Relaxed crystal structures

ScFe2 (P63/mmc), relaxed in PBE:
{"group": "P6_3/mmc", "cell": {"a": 4.91, "c": 8.055}, "sites": [["Sc", "4f", "1/3", "2/3", 0.0626], ["Fe", "2a", 0, 0, 0], ["Fe", "6h", 0.8322, 0.6644, 0.25]]}

Sc2Fe3Co (P63/mmc), relaxed in PBE:
{"group": "P6_3/mmc", "cell": {"a": 4.919, "c": 8.087}, "sites": [["Sc", "4f", "1/3", "2/3", 0.0624], ["Co", "2a", 0, 0, 0], ["Fe", "6h", 0.8314, 0.6628, 0.25]]}
